Relaxed point defects in YZn2 (P6/mmm)

Each is one defect in a periodic cell, named by the atoms that it adds and removes. Nearby atoms may have rearranged, and its site needn't be the most stable one. Unless it was free, the lattice is the bulk crystal's, which may come from another functional.

One Y vacancy (Y15Zn32), relaxed in r2SCAN:
47
Lattice="-6.6148 3.8191 -7.1139 -4.4099 -7.6382 7.1139 -22.0495 -7.6382 14.2277" pbc="T T T"
Zn -8.81 2.564 -5.312
Y -13.282 -0.161 0
Y -8.836 -0.028 0
Zn -4.427 -2.549 1.521
Zn -6.597 -1.27 1.521
Zn -8.83 -2.564 1.801
Zn -11.035 -1.291 1.801
Zn -15.459 -1.259 1.981
Zn -13.287 -2.513 2.112
Y -11.025 -3.819 3.516
Y -15.518 -3.963 3.557
Y -2.205 -3.819 3.557
Y -6.532 -3.675 3.557
Zn -6.672 -6.332 5.001
Zn -8.844 -5.078 5.133
Zn -4.421 -5.11 5.312
Zn -19.84 -6.361 5.373
Zn -11.026 -6.371 5.373
Zn -22.048 -5.086 5.373
Zn -13.234 -5.096 5.373
Zn -15.441 -6.349 5.593
Zn -17.633 -5.109 5.593
Y -8.707 -7.512 7.114
Y -24.368 -3.945 7.114
Y -11.025 -3.819 7.114
Zn -15.441 -6.349 8.635
Zn -17.633 -5.109 8.635
Zn -19.84 -6.361 8.855
Zn -11.026 -6.371 8.855
Zn -28.654 -6.347 8.915
Zn -22.048 -5.086 8.855
Zn -13.234 -5.096 8.855
Zn -24.231 -6.379 9.095
Zn -26.402 -5.125 9.226
Y -26.542 -7.782 10.671
Y -22.049 -7.638 10.712
Y -13.23 -7.638 10.671
Y -17.556 -7.494 10.671
Zn -19.788 -8.944 12.115
Zn -17.616 -10.198 12.246
Zn -22.039 -10.166 12.426
Zn -24.244 -8.893 12.426
Zn -26.477 -10.187 12.707
Zn -28.647 -8.909 12.707
Y -24.238 -11.429 14.228
Y -19.792 -11.296 14.228
Zn -24.265 -14.022 19.54

One Zn vacancy (Y16Zn31), relaxed in r2SCAN:
47
Lattice="-6.6148 3.8191 -7.1139 -4.4099 -7.6382 7.1139 -22.0495 -7.6382 14.2277" pbc="T T T"
Zn -8.801 2.545 -5.335
Y -11.022 -3.775 -0.007
Y -13.193 -0.021 -0.001
Y -8.857 -0.025 -0.007
Y -4.418 -0.008 -0.016
Zn -13.257 -2.571 1.778
Zn -8.798 -2.559 1.778
Zn -4.414 -2.548 1.778
Zn -15.422 -1.272 1.778
Zn -6.625 -1.264 1.778
Y -15.443 -3.827 3.573
Y -11.022 -3.775 3.564
Y -6.625 -3.813 3.569
Zn -4.404 -5.096 5.197
Zn -15.434 -6.366 5.333
Zn -11.029 -6.363 5.335
Zn -6.614 -6.365 5.333
Zn -17.64 -5.092 5.344
Zn -13.222 -5.096 5.335
Zn -8.82 -5.092 5.344
Zn -19.837 -6.369 5.358
Zn -22.043 -5.096 5.473
Y -24.265 -3.813 7.102
Y -11.017 -3.838 7.114
Zn -28.657 -6.361 8.892
Zn -24.255 -6.361 8.892
Zn -19.831 -6.373 8.892
Zn -11.025 -6.373 8.892
Zn -15.427 -6.329 8.892
Zn -26.472 -5.087 8.892
Zn -22.039 -5.098 8.892
Zn -17.634 -5.103 8.892
Zn -13.22 -5.108 8.892
Y -22.042 -7.658 10.67
Y -17.603 -7.659 10.672
Y -13.266 -7.663 10.677
Y -30.849 -7.635 10.67
Y -26.456 -7.627 10.687
Zn -22.054 -10.182 12.449
Zn -28.665 -8.911 12.44
Zn -24.247 -8.916 12.449
Zn -19.845 -8.911 12.44
Zn -26.459 -10.185 12.452
Zn -17.639 -10.184 12.452
Y -24.234 -11.454 14.228
Y -19.842 -11.446 14.212
Zn -24.247 -14.008 19.54
